Relaxed surfaces of MgCdNiIr5B2 (P2/m)

Miller indices refer to the conventional cell with roughly a = 9.5 Å, b = 8.7 Å, c = 9.4 Å, beta = 91.9°. A slab's termination, or an adsorbate's site, needn't be the most stable one. Unless it was free, the lattice is the bulk crystal's, which may come from another functional.

A (10-1) slab (24 B, 12 Cd, 60 Ir, 12 Mg and 12 Ni atoms, net moment 16 μB), relaxed in r2SCAN with the first 48 atoms held:
120
Lattice="8.6247 0 0 0 13.2359 0 0 0 27.1411" pbc="T T F"
B 2.894 1.935 10.7
B 5.731 1.935 10.7
B 0 1.982 10.736
Mg 2.881 4.538 10.9
Mg 5.744 4.538 10.9
Mg 0 4.55 10.914
Ir 1.441 10.989 11.85
Ir 7.183 10.989 11.85
Ir 4.312 11.04 11.902
Ir 4.312 2.502 12.169
Ir 1.448 2.562 12.201
Ir 7.177 2.562 12.201
B 0 6.947 12.272
B 2.895 6.968 12.287
B 5.73 6.968 12.287
Ir 1.447 8.459 12.782
Ir 4.312 8.518 12.798
Ir 7.177 8.459 12.782
Cd 2.887 0.078 13.05
Cd 5.737 0.078 13.05
Cd 0 0.092 13.064
Ir 1.444 5.601 13.096
Ir 4.312 5.616 13.115
Ir 7.18 5.601 13.096
Ni 0 3.694 14.026
Ni 2.896 3.694 14.026
Ni 5.728 3.694 14.026
Ir 0 10.312 14.026
Ni 2.756 10.312 14.026
Ni 5.868 10.312 14.026
Ir 4.312 1.773 14.938
Ir 1.444 1.787 14.957
Ir 7.18 1.787 14.957
Cd 0 7.297 14.989
Cd 2.887 7.311 15.003
Cd 5.737 7.311 15.003
Ir 4.312 12.107 15.255
Ir 1.447 12.166 15.271
Ir 7.177 12.166 15.271
B 0 0.442 15.78
B 2.895 0.421 15.766
B 5.73 0.421 15.766
Ir 1.448 4.827 15.852
Ir 7.177 4.827 15.852
Ir 4.312 4.886 15.883
Ir 1.441 9.636 16.203
Ir 4.312 9.584 16.151
Ir 7.183 9.636 16.203
Ir 0 3.403 7.288
Ni 0 10.134 7.305
Ni 3.029 10.1 7.324
Ni 5.595 10.1 7.324
Ni 2.741 3.444 7.363
Ni 5.883 3.444 7.363
Cd 0 0.344 8.007
Cd 2.877 0.396 8.059
Cd 5.748 0.396 8.059
Ir 4.312 8.169 8.254
Ir 1.445 8.302 8.27
Ir 7.179 8.302 8.27
Ir 1.401 5.282 8.406
Ir 7.224 5.282 8.406
Ir 4.312 5.224 8.479
B 2.859 6.749 8.714
B 5.766 6.749 8.714
B 0 6.854 8.825
Ir 1.471 11.22 9.018
Ir 7.153 11.22 9.018
Ir 4.312 11.353 9.061
Ir 4.312 2.623 9.268
Ir 1.429 2.697 9.344
Ir 7.195 2.697 9.344
Mg 0 9.195 10.399
Mg 2.886 9.206 10.393
Mg 5.738 9.206 10.393
B 0 11.797 10.458
B 2.888 11.864 10.548
B 5.737 11.864 10.548
Ir 1.461 0.264 10.617
Ni 4.312 0.277 10.636
Ir 7.163 0.264 10.617
Ir 1.439 6.848 10.603
Ir 7.185 6.848 10.603
Ir 4.312 6.857 10.633
Mg 0 2.839 17.116
Mg 2.884 2.85 17.114
Mg 5.741 2.85 17.114
Ir 4.312 0.534 17.384
Ir 1.442 0.551 17.393
Ir 7.183 0.551 17.393
B 0 5.365 17.429
B 2.873 5.408 17.424
B 5.752 5.408 17.424
Ir 1.478 7.139 17.411
Ni 4.312 7.136 17.419
Ir 7.146 7.139 17.411
Mg 0 11.487 17.546
Mg 2.882 11.463 17.539
Mg 5.743 11.463 17.539
B 2.889 8.82 17.623
B 5.735 8.82 17.623
B 0 8.85 17.677
Ir 1.444 4.576 18.739
Ir 7.18 4.576 18.739
Ir 4.312 4.652 18.746
Ir 4.312 9.548 18.975
Ir 1.451 9.629 18.988
Ir 7.174 9.629 18.988
Ir 1.435 2.05 19.511
Ir 4.312 2.067 19.488
Ir 7.189 2.05 19.511
B 2.876 0.562 19.71
B 5.748 0.562 19.71
Ir 1.438 12.306 19.677
Ir 4.312 12.301 19.669
Ir 7.187 12.306 19.677
B 0 0.562 19.781
Cd 0 6.975 19.879
Cd 2.9 7.043 19.878
Cd 5.724 7.043 19.878

A (10-1) slab (24 B, 12 Cd, 60 Ir, 12 Mg and 12 Ni atoms, net moment 16.5 μB), relaxed in r2SCAN with the first 60 atoms held:
120
Lattice="8.6247 0 0 0 13.2359 0 0 0 27.1411" pbc="T T F"
Ir 0 3.403 6.038
Ni 2.741 3.444 6.113
Ni 5.883 3.444 6.113
Ni 0 10.134 6.055
Ni 3.029 10.1 6.074
Ni 5.595 10.1 6.074
Cd 0 0.344 6.757
Cd 2.877 0.396 6.809
Cd 5.748 0.396 6.809
Ir 4.312 8.169 7.004
Ir 1.445 8.302 7.02
Ir 7.179 8.302 7.02
Ir 4.312 5.224 7.229
Ir 1.401 5.282 7.156
Ir 7.224 5.282 7.156
B 2.859 6.749 7.464
B 5.766 6.749 7.464
B 0 6.854 7.575
Ir 1.471 11.22 7.768
Ir 7.153 11.22 7.768
Ir 4.312 11.353 7.811
Ir 4.312 2.623 8.018
Ir 1.429 2.697 8.094
Ir 7.195 2.697 8.094
Mg 0 9.195 9.149
Mg 2.886 9.206 9.143
Mg 5.738 9.206 9.143
B 0 11.797 9.208
B 2.888 11.864 9.298
B 5.737 11.864 9.298
Ir 1.461 0.264 9.367
Ni 4.312 0.277 9.386
Ir 7.163 0.264 9.367
Ir 1.439 6.848 9.353
Ir 7.185 6.848 9.353
Ir 4.312 6.857 9.383
B 2.894 1.935 9.45
B 5.731 1.935 9.45
B 0 1.982 9.486
Mg 2.881 4.538 9.65
Mg 5.744 4.538 9.65
Mg 0 4.55 9.664
Ir 1.441 10.989 10.6
Ir 7.183 10.989 10.6
Ir 4.312 11.04 10.652
Ir 4.312 2.502 10.919
Ir 1.448 2.562 10.951
Ir 7.177 2.562 10.951
B 0 6.947 11.022
B 2.895 6.968 11.037
B 5.73 6.968 11.037
Ir 1.447 8.459 11.532
Ir 4.312 8.518 11.548
Ir 7.177 8.459 11.532
Cd 0 0.092 11.814
Cd 2.887 0.078 11.8
Cd 5.737 0.078 11.8
Ir 1.444 5.601 11.846
Ir 7.18 5.601 11.846
Ir 4.312 5.616 11.865
Ni 0 3.693 12.794
Ni 2.897 3.699 12.802
Ni 5.728 3.699 12.802
Ir 0 10.308 12.783
Ni 2.776 10.306 12.774
Ni 5.849 10.306 12.774
Ir 1.441 1.786 13.687
Ir 4.312 1.766 13.663
Ir 7.183 1.786 13.687
Cd 0 7.247 13.741
Cd 2.886 7.267 13.752
Cd 5.739 7.267 13.752
Ir 4.312 12.11 13.939
Ir 1.45 12.17 13.971
Ir 7.174 12.17 13.971
B 2.889 0.44 14.589
B 5.735 0.44 14.589
B 0 0.457 14.605
Ir 1.438 4.826 14.625
Ir 7.187 4.826 14.625
Ir 4.312 4.893 14.65
Ir 4.312 9.508 14.83
Ir 1.431 9.561 14.888
Ir 7.194 9.561 14.888
Mg 0 2.823 15.874
Mg 2.884 2.836 15.861
Mg 5.741 2.836 15.861
Ir 1.444 0.525 16.148
Ir 4.312 0.507 16.135
Ir 7.181 0.525 16.148
B 0 5.353 16.21
B 2.872 5.39 16.197
B 5.752 5.39 16.197
Ir 1.48 7.122 16.178
Ni 4.312 7.118 16.181
Ir 7.144 7.122 16.178
Mg 0 11.448 16.23
Mg 2.883 11.421 16.216
Mg 5.741 11.421 16.216
B 2.895 8.803 16.347
B 5.73 8.803 16.347
B 0 8.826 16.414
Ir 1.447 4.551 17.505
Ir 4.312 4.624 17.51
Ir 7.178 4.551 17.505
Ir 4.312 9.539 17.69
Ir 1.455 9.625 17.697
Ir 7.17 9.625 17.697
Ir 4.312 2.033 18.243
Ir 1.437 2.02 18.273
Ir 7.187 2.02 18.273
Ir 1.438 12.278 18.395
Ir 4.312 12.27 18.386
Ir 7.186 12.278 18.395
B 0 0.536 18.541
B 2.877 0.534 18.487
B 5.748 0.534 18.487
Cd 0 6.951 18.64
Cd 2.902 7.046 18.635
Cd 5.723 7.046 18.635

A (10-1) slab (24 B, 12 Cd, 60 Ir, 12 Mg and 12 Ni atoms, net moment 16.4 μB), relaxed in r2SCAN with the first 60 atoms held:
120
Lattice="8.6247 0 0 0 13.2359 0 0 0 27.1411" pbc="T T F"
Cd 0 6.975 6.012
Cd 2.9 7.043 6.013
Cd 5.724 7.043 6.013
B 0 0.562 6.11
B 2.876 0.562 6.181
B 5.748 0.562 6.181
Ir 1.438 12.306 6.214
Ir 4.312 12.301 6.222
Ir 7.187 12.306 6.214
Ir 1.435 2.05 6.38
Ir 4.312 2.067 6.403
Ir 7.189 2.05 6.38
Ir 4.312 9.548 6.916
Ir 1.451 9.629 6.903
Ir 7.174 9.629 6.903
Ir 4.312 4.652 7.145
Ir 1.444 4.576 7.152
Ir 7.18 4.576 7.152
B 0 8.85 8.214
B 2.889 8.82 8.268
B 5.735 8.82 8.268
Mg 0 11.487 8.346
Mg 2.882 11.463 8.352
Mg 5.743 11.463 8.352
Ir 4.312 0.534 8.507
Ir 1.442 0.551 8.498
Ir 7.183 0.551 8.498
B 0 5.365 8.462
B 2.873 5.408 8.467
B 5.752 5.408 8.467
Ir 1.478 7.139 8.48
Ni 4.312 7.136 8.472
Ir 7.146 7.139 8.48
Mg 0 2.839 8.775
Mg 2.884 2.85 8.777
Mg 5.741 2.85 8.777
Ir 1.441 9.636 9.688
Ir 4.312 9.584 9.741
Ir 7.183 9.636 9.688
Ir 1.448 4.827 10.039
Ir 7.177 4.827 10.039
Ir 4.312 4.886 10.008
B 0 0.442 10.111
B 2.895 0.421 10.125
B 5.73 0.421 10.125
Ir 4.312 12.107 10.636
Ir 1.447 12.166 10.62
Ir 7.177 12.166 10.62
Ir 1.444 1.787 10.934
Ir 7.18 1.787 10.934
Cd 0 7.297 10.902
Cd 2.887 7.311 10.888
Cd 5.737 7.311 10.888
Ir 4.312 1.773 10.953
Ni 0 3.694 11.865
Ni 2.896 3.694 11.865
Ni 5.728 3.694 11.865
Ir 0 10.312 11.865
Ni 2.756 10.312 11.865
Ni 5.868 10.312 11.865
Cd 0 0.143 12.823
Cd 2.885 0.133 12.839
Cd 5.739 0.133 12.839
Ir 1.446 5.603 12.806
Ir 4.312 5.607 12.778
Ir 7.178 5.603 12.806
Ir 1.446 8.444 13.102
Ir 7.179 8.444 13.102
Ir 4.312 8.505 13.067
Ir 1.461 2.61 13.7
Ir 4.312 2.556 13.741
Ir 7.164 2.61 13.7
B 0 6.928 13.692
B 2.9 6.948 13.677
B 5.724 6.948 13.677
Ir 4.312 11.092 13.919
Ir 1.428 11.051 13.992
Ir 7.197 11.051 13.992
Mg 0 4.568 15.024
B 0 1.978 15.091
Mg 2.879 4.554 15.068
Mg 5.746 4.554 15.068
B 2.895 1.961 15.188
B 5.73 1.961 15.188
Ir 1.467 0.285 15.276
Ni 4.312 0.291 15.256
Ir 7.157 0.285 15.276
Ir 1.438 6.863 15.311
Ir 4.312 6.87 15.277
Ir 7.187 6.863 15.311
B 2.893 11.879 15.309
B 5.731 11.879 15.309
Mg 0 9.223 15.44
Mg 2.883 9.232 15.424
Mg 5.742 9.232 15.424
B 0 11.822 15.425
Ir 1.411 2.703 16.545
Ir 7.214 2.703 16.545
Ir 4.312 2.631 16.641
Ir 1.479 11.214 16.835
Ir 7.145 11.214 16.835
Ir 4.312 11.305 16.781
B 0 6.899 17.111
B 2.861 6.798 17.282
B 5.763 6.798 17.282
Ir 1.401 5.323 17.52
Ir 4.312 5.27 17.455
Ir 7.224 5.323 17.52
Ir 4.312 8.258 17.601
Ir 1.448 8.365 17.601
Ir 7.176 8.365 17.601
Cd 2.882 0.384 17.813
Cd 5.742 0.384 17.813
Cd 0 0.332 17.876
Ni 2.734 3.456 18.521
Ni 5.891 3.456 18.521
Ir 0 3.42 18.599
Ni 0 10.184 18.585
Ni 3.019 10.151 18.59
Ni 5.606 10.151 18.59

A (10-1) slab with H2O added as an adsorbate (24 B, 12 Cd, 2 H, 60 Ir, 12 Mg, 12 Ni and 1 O atoms, net moment 13.9 μB), relaxed in r2SCAN with the first 60 atoms held:
123
Lattice="8.6247 0 0 0 13.2359 0 0 0 27.1411" pbc="T T F"
Cd 0 6.975 6.012
Cd 2.9 7.043 6.013
Cd 5.724 7.043 6.013
B 0 0.562 6.11
B 2.876 0.562 6.181
B 5.748 0.562 6.181
Ir 1.438 12.306 6.214
Ir 4.312 12.301 6.222
Ir 7.187 12.306 6.214
Ir 1.435 2.05 6.38
Ir 4.312 2.067 6.403
Ir 7.189 2.05 6.38
Ir 4.312 9.548 6.916
Ir 1.451 9.629 6.903
Ir 7.174 9.629 6.903
Ir 4.312 4.652 7.145
Ir 1.444 4.576 7.152
Ir 7.18 4.576 7.152
B 0 8.85 8.214
B 2.889 8.82 8.268
B 5.735 8.82 8.268
Mg 0 11.487 8.346
Mg 2.882 11.463 8.352
Mg 5.743 11.463 8.352
Ir 4.312 0.534 8.507
Ir 1.442 0.551 8.498
Ir 7.183 0.551 8.498
B 0 5.365 8.462
B 2.873 5.408 8.467
B 5.752 5.408 8.467
Ir 1.478 7.139 8.48
Ni 4.312 7.136 8.472
Ir 7.146 7.139 8.48
Mg 0 2.839 8.775
Mg 2.884 2.85 8.777
Mg 5.741 2.85 8.777
Ir 1.441 9.636 9.688
Ir 4.312 9.584 9.741
Ir 7.183 9.636 9.688
Ir 1.448 4.827 10.039
Ir 7.177 4.827 10.039
Ir 4.312 4.886 10.008
B 0 0.442 10.111
B 2.895 0.421 10.125
B 5.73 0.421 10.125
Ir 4.312 12.107 10.636
Ir 1.447 12.166 10.62
Ir 7.177 12.166 10.62
Ir 1.444 1.787 10.934
Ir 7.18 1.787 10.934
Cd 0 7.297 10.902
Cd 2.887 7.311 10.888
Cd 5.737 7.311 10.888
Ir 4.312 1.773 10.953
Ni 0 3.694 11.865
Ni 2.896 3.694 11.865
Ni 5.728 3.694 11.865
Ir 0 10.312 11.865
Ni 2.756 10.312 11.865
Ni 5.868 10.312 11.865
Ir 4.318 5.624 12.747
Cd 0.003 0.075 12.816
Cd 2.885 0.066 12.839
Cd 5.737 0.071 12.829
Ir 1.446 5.623 12.767
Ir 7.176 5.615 12.756
Ir 4.321 8.5 13.13
Ir 7.17 8.451 13.15
Ir 1.445 8.442 13.154
Ir 1.462 2.532 13.643
Ir 7.158 2.566 13.649
Ir 4.317 2.509 13.69
B 2.913 6.939 13.681
B 5.733 6.924 13.7
B 8.608 6.915 13.694
Ir 1.437 10.982 14.044
Ir 4.305 11.023 13.976
Ir 7.187 10.972 14.05
Mg 0.008 4.528 14.929
Mg 2.875 4.518 14.965
Mg 5.751 4.539 15.038
B 2.905 1.932 15.148
B 5.732 1.931 15.148
B 8.619 1.955 15.058
Ni 4.306 0.292 15.218
Ir 7.174 0.279 15.234
Ir 1.465 0.259 15.285
Ir 1.446 6.82 15.319
Ir 4.3 6.833 15.303
Ir 7.206 6.816 15.31
B 2.881 11.867 15.345
B 5.722 11.894 15.285
B 0.016 11.822 15.403
Mg 2.876 9.212 15.548
Mg 0.002 9.193 15.563
Mg 5.745 9.188 15.594
Ir 1.424 2.712 16.449
Ir 7.198 2.701 16.487
Ir 4.326 2.625 16.578
Ir 4.329 11.434 16.821
Ir 1.451 11.233 16.903
Ir 7.154 11.323 16.854
B 0.017 6.745 17.057
B 2.862 6.669 17.126
Ir 1.404 5.242 17.544
Ir 4.303 5.162 17.49
Ir 7.238 5.223 17.562
Ir 4.355 7.984 17.746
Ir 7.131 8.044 17.733
Ir 1.448 8.211 17.674
Cd 2.876 0.442 17.862
Cd 5.761 0.46 17.855
Cd 0.01 0.382 17.951
B 5.748 6.502 18.086
Ni 3.116 10.011 18.421
Ni 5.671 10.011 18.377
Ni 2.713 3.3 18.488
Ni 8.448 10.011 18.457
Ir 0.047 3.254 18.561
Ni 5.918 3.282 18.583
H 5.008 4.602 20.422
O 5.559 3.813 20.532
H 6.407 4.142 20.86

A (10-1) slab with H2O added as an adsorbate (24 B, 12 Cd, 2 H, 60 Ir, 12 Mg, 12 Ni and 1 O atoms, net moment 13.8 μB), relaxed in r2SCAN with the first 60 atoms held:
123
Lattice="8.6247 0 0 0 13.2359 0 0 0 27.1411" pbc="T T F"
Cd 0 6.975 6.012
Cd 2.9 7.043 6.013
Cd 5.724 7.043 6.013
B 0 0.562 6.11
B 2.876 0.562 6.181
B 5.748 0.562 6.181
Ir 1.438 12.306 6.214
Ir 4.312 12.301 6.222
Ir 7.187 12.306 6.214
Ir 1.435 2.05 6.38
Ir 4.312 2.067 6.403
Ir 7.189 2.05 6.38
Ir 4.312 9.548 6.916
Ir 1.451 9.629 6.903
Ir 7.174 9.629 6.903
Ir 4.312 4.652 7.145
Ir 1.444 4.576 7.152
Ir 7.18 4.576 7.152
B 0 8.85 8.214
B 2.889 8.82 8.268
B 5.735 8.82 8.268
Mg 0 11.487 8.346
Mg 2.882 11.463 8.352
Mg 5.743 11.463 8.352
Ir 4.312 0.534 8.507
Ir 1.442 0.551 8.498
Ir 7.183 0.551 8.498
B 0 5.365 8.462
B 2.873 5.408 8.467
B 5.752 5.408 8.467
Ir 1.478 7.139 8.48
Ni 4.312 7.136 8.472
Ir 7.146 7.139 8.48
Mg 0 2.839 8.775
Mg 2.884 2.85 8.777
Mg 5.741 2.85 8.777
Ir 1.441 9.636 9.688
Ir 4.312 9.584 9.741
Ir 7.183 9.636 9.688
Ir 1.448 4.827 10.039
Ir 7.177 4.827 10.039
Ir 4.312 4.886 10.008
B 0 0.442 10.111
B 2.895 0.421 10.125
B 5.73 0.421 10.125
Ir 4.312 12.107 10.636
Ir 1.447 12.166 10.62
Ir 7.177 12.166 10.62
Ir 1.444 1.787 10.934
Ir 7.18 1.787 10.934
Cd 0 7.297 10.902
Cd 2.887 7.311 10.888
Cd 5.737 7.311 10.888
Ir 4.312 1.773 10.953
Ni 0 3.694 11.865
Ni 2.896 3.694 11.865
Ni 5.728 3.694 11.865
Ir 0 10.312 11.865
Ni 2.756 10.312 11.865
Ni 5.868 10.312 11.865
Cd 2.889 0.072 12.823
Cd 5.739 0.069 12.833
Cd 8.621 0.081 12.811
Ir 1.448 5.61 12.764
Ir 4.307 5.622 12.75
Ir 7.179 5.615 12.778
Ir 1.455 8.449 13.144
Ir 7.179 8.438 13.146
Ir 4.303 8.5 13.123
Ir 4.31 2.512 13.684
Ir 7.167 2.546 13.661
Ir 1.458 2.578 13.658
B 0.017 6.916 13.692
B 2.892 6.925 13.701
B 5.711 6.939 13.679
Ir 1.441 10.97 14.048
Ir 4.319 11.021 13.975
Ir 7.187 10.977 14.04
Mg 2.876 4.539 15.041
Mg 5.752 4.513 14.985
Mg 8.616 4.525 14.954
B 2.891 1.914 15.125
B 5.727 1.923 15.143
B 8.623 1.967 15.087
Ir 1.45 0.279 15.214
Ni 4.319 0.288 15.206
Ir 7.16 0.254 15.258
Ir 1.417 6.819 15.311
Ir 4.326 6.839 15.3
Ir 7.179 6.825 15.321
B 2.904 11.895 15.284
B 5.744 11.863 15.345
B 8.609 11.819 15.397
Mg 5.751 9.214 15.543
Mg 0.001 9.195 15.555
Mg 2.881 9.19 15.595
Ir 4.296 2.62 16.541
Ir 1.429 2.687 16.509
Ir 7.205 2.68 16.515
Ir 4.296 11.44 16.822
Ir 7.177 11.234 16.898
Ir 1.471 11.335 16.85
B 5.776 6.686 17.13
B 8.602 6.741 17.057
Ir 4.313 5.184 17.49
Ir 7.204 5.224 17.514
Ir 1.414 5.24 17.551
Ir 4.277 7.993 17.745
Ir 1.486 8.054 17.734
Ir 7.19 8.229 17.673
Cd 5.752 0.43 17.846
Cd 8.618 0.408 17.905
Cd 2.87 0.455 17.867
B 2.878 6.531 18.109
Ni 2.948 10.018 18.377
Ni 5.51 10.02 18.423
Ni 2.76 3.304 18.503
Ni 5.825 3.334 18.487
Ni 0.191 10.026 18.461
Ir 0.007 3.319 18.604
H 0.733 4.777 20.643
O 0.02 4.128 20.735
H 7.836 4.657 20.711

A (10-1) slab with H2O added as an adsorbate (24 B, 12 Cd, 2 H, 60 Ir, 12 Mg, 12 Ni and 1 O atoms, net moment 15.5 μB), relaxed in r2SCAN with the first 60 atoms held:
123
Lattice="8.6247 0 0 0 13.2359 0 0 0 27.1411" pbc="T T F"
Ir 0 3.403 6.038
Ni 2.741 3.444 6.113
Ni 5.883 3.444 6.113
Ni 0 10.134 6.055
Ni 3.029 10.1 6.074
Ni 5.595 10.1 6.074
Cd 0 0.344 6.757
Cd 2.877 0.396 6.809
Cd 5.748 0.396 6.809
Ir 4.312 8.169 7.004
Ir 1.445 8.302 7.02
Ir 7.179 8.302 7.02
Ir 4.312 5.224 7.229
Ir 1.401 5.282 7.156
Ir 7.224 5.282 7.156
B 2.859 6.749 7.464
B 5.766 6.749 7.464
B 0 6.854 7.575
Ir 1.471 11.22 7.768
Ir 7.153 11.22 7.768
Ir 4.312 11.353 7.811
Ir 4.312 2.623 8.018
Ir 1.429 2.697 8.094
Ir 7.195 2.697 8.094
Mg 0 9.195 9.149
Mg 2.886 9.206 9.143
Mg 5.738 9.206 9.143
B 0 11.797 9.208
B 2.888 11.864 9.298
B 5.737 11.864 9.298
Ir 1.461 0.264 9.367
Ni 4.312 0.277 9.386
Ir 7.163 0.264 9.367
Ir 1.439 6.848 9.353
Ir 7.185 6.848 9.353
Ir 4.312 6.857 9.383
B 2.894 1.935 9.45
B 5.731 1.935 9.45
B 0 1.982 9.486
Mg 2.881 4.538 9.65
Mg 5.744 4.538 9.65
Mg 0 4.55 9.664
Ir 1.441 10.989 10.6
Ir 7.183 10.989 10.6
Ir 4.312 11.04 10.652
Ir 4.312 2.502 10.919
Ir 1.448 2.562 10.951
Ir 7.177 2.562 10.951
B 0 6.947 11.022
B 2.895 6.968 11.037
B 5.73 6.968 11.037
Ir 1.447 8.459 11.532
Ir 4.312 8.518 11.548
Ir 7.177 8.459 11.532
Cd 0 0.092 11.814
Cd 2.887 0.078 11.8
Cd 5.737 0.078 11.8
Ir 1.444 5.601 11.846
Ir 7.18 5.601 11.846
Ir 4.312 5.616 11.865
Ni 0 3.696 12.806
Ni 2.898 3.703 12.817
Ni 5.727 3.703 12.817
Ir 0 10.317 12.786
Ni 2.769 10.311 12.778
Ni 5.855 10.311 12.778
Ir 4.312 1.759 13.644
Ir 1.443 1.777 13.664
Ir 7.181 1.777 13.665
Cd 0 7.279 13.739
Cd 2.886 7.293 13.75
Cd 5.738 7.293 13.75
Ir 4.312 12.112 13.96
Ir 1.456 12.171 13.993
Ir 7.169 12.171 13.993
B 2.896 0.447 14.587
B 5.729 0.447 14.587
B 0 0.46 14.596
Ir 1.437 4.861 14.608
Ir 4.312 4.927 14.635
Ir 7.188 4.861 14.607
Ir 4.312 9.54 14.831
Ir 1.434 9.595 14.901
Ir 7.19 9.594 14.901
Mg 2.883 2.858 15.844
Mg 5.741 2.858 15.844
Mg 0 2.844 15.858
Ir 1.446 0.543 16.15
Ir 4.312 0.506 16.156
Ir 7.178 0.543 16.15
B 0 5.365 16.21
B 2.871 5.413 16.197
B 5.753 5.413 16.197
Ir 1.475 7.137 16.167
Ni 4.312 7.125 16.169
Ir 7.15 7.137 16.167
B 2.888 8.799 16.335
B 5.736 8.799 16.335
Mg 2.896 11.429 16.276
Mg 5.728 11.429 16.276
Mg -0.001 11.458 16.265
B 0 8.84 16.423
Ir 1.444 4.576 17.498
Ir 4.312 4.643 17.496
Ir 7.18 4.576 17.498
Ir 4.313 9.47 17.686
Ir 1.462 9.621 17.711
Ir 7.163 9.62 17.711
Ir 4.311 2.074 18.233
Ir 1.431 2.045 18.264
Ir 7.191 2.045 18.264
Ir 1.423 12.318 18.406
Ir 7.199 12.319 18.407
B 2.87 0.574 18.46
B 5.752 0.574 18.457
Ir 4.311 12.331 18.458
B 8.623 0.581 18.606
Cd 0 6.994 18.63
Cd 2.898 7.041 18.629
Cd 5.727 7.039 18.628
H 3.54 10.733 20.44
H 5.072 10.722 20.434
O 4.311 11.315 20.525

A (10-1) slab with NH3 added as an adsorbate (24 B, 12 Cd, 3 H, 60 Ir, 12 Mg, 1 N and 12 Ni atoms, net moment 13.5 μB), relaxed in r2SCAN with the first 60 atoms held:
124
Lattice="8.6247 0 0 0 13.2359 0 0 0 27.1411" pbc="T T F"
Cd 0 6.975 6.012
Cd 2.9 7.043 6.013
Cd 5.724 7.043 6.013
B 0 0.562 6.11
B 2.876 0.562 6.181
B 5.748 0.562 6.181
Ir 1.438 12.306 6.214
Ir 4.312 12.301 6.222
Ir 7.187 12.306 6.214
Ir 1.435 2.05 6.38
Ir 4.312 2.067 6.403
Ir 7.189 2.05 6.38
Ir 4.312 9.548 6.916
Ir 1.451 9.629 6.903
Ir 7.174 9.629 6.903
Ir 4.312 4.652 7.145
Ir 1.444 4.576 7.152
Ir 7.18 4.576 7.152
B 0 8.85 8.214
B 2.889 8.82 8.268
B 5.735 8.82 8.268
Mg 0 11.487 8.346
Mg 2.882 11.463 8.352
Mg 5.743 11.463 8.352
Ir 4.312 0.534 8.507
Ir 1.442 0.551 8.498
Ir 7.183 0.551 8.498
B 0 5.365 8.462
B 2.873 5.408 8.467
B 5.752 5.408 8.467
Ir 1.478 7.139 8.48
Ni 4.312 7.136 8.472
Ir 7.146 7.139 8.48
Mg 0 2.839 8.775
Mg 2.884 2.85 8.777
Mg 5.741 2.85 8.777
Ir 1.441 9.636 9.688
Ir 4.312 9.584 9.741
Ir 7.183 9.636 9.688
Ir 1.448 4.827 10.039
Ir 7.177 4.827 10.039
Ir 4.312 4.886 10.008
B 0 0.442 10.111
B 2.895 0.421 10.125
B 5.73 0.421 10.125
Ir 4.312 12.107 10.636
Ir 1.447 12.166 10.62
Ir 7.177 12.166 10.62
Ir 1.444 1.787 10.934
Ir 7.18 1.787 10.934
Cd 0 7.297 10.902
Cd 2.887 7.311 10.888
Cd 5.737 7.311 10.888
Ir 4.312 1.773 10.953
Ni 0 3.694 11.865
Ni 2.896 3.694 11.865
Ni 5.728 3.694 11.865
Ir 0 10.312 11.865
Ni 2.756 10.312 11.865
Ni 5.868 10.312 11.865
Ir 4.307 5.624 12.748
Cd 2.887 0.068 12.825
Cd 5.74 0.064 12.834
Cd 8.621 0.078 12.814
Ir 1.447 5.612 12.762
Ir 7.18 5.617 12.775
Ir 1.455 8.45 13.148
Ir 4.304 8.5 13.126
Ir 7.18 8.439 13.151
Ir 4.31 2.508 13.677
Ir 7.17 2.54 13.656
Ir 1.454 2.572 13.655
B 0.018 6.915 13.695
B 2.893 6.925 13.702
B 5.712 6.938 13.681
Ir 4.319 11.019 13.979
Ir 7.187 10.978 14.043
Ir 1.44 10.97 14.05
Mg 2.877 4.542 15.033
Mg 5.75 4.515 14.977
Mg 8.615 4.524 14.954
B 2.892 1.905 15.111
B 5.724 1.914 15.129
B 8.623 1.966 15.093
Ir 1.447 0.278 15.226
Ni 4.317 0.286 15.209
Ir 7.161 0.254 15.271
Ir 1.418 6.817 15.313
Ir 4.326 6.835 15.302
Ir 7.179 6.819 15.322
B 2.901 11.891 15.288
B 5.744 11.862 15.346
B 8.609 11.816 15.4
Mg 5.751 9.211 15.545
Mg -0.001 9.192 15.558
Mg 2.881 9.187 15.597
Ir 4.296 2.623 16.53
Ir 1.444 2.7 16.494
Ir 7.19 2.695 16.497
Ir 4.295 11.443 16.825
Ir 7.175 11.233 16.903
Ir 1.469 11.328 16.855
B 5.778 6.67 17.13
B 8.606 6.747 17.057
Ir 4.311 5.181 17.498
Ir 7.222 5.226 17.528
Ir 1.405 5.239 17.561
Ir 4.279 7.984 17.748
Ir 1.49 8.053 17.738
Ir 7.182 8.222 17.676
Cd 5.749 0.44 17.845
Cd 8.615 0.412 17.921
Cd 2.865 0.461 17.868
B 2.875 6.524 18.118
Ni 2.957 10.013 18.377
Ni 5.507 10.014 18.416
Ni 2.764 3.292 18.49
Ni 5.825 3.329 18.476
Ni 0.18 10.017 18.46
Ir 0.004 3.284 18.6
N 0.051 3.786 20.694
H 0.369 4.748 20.76
H 7.754 3.728 21.11
H 0.684 3.198 21.222
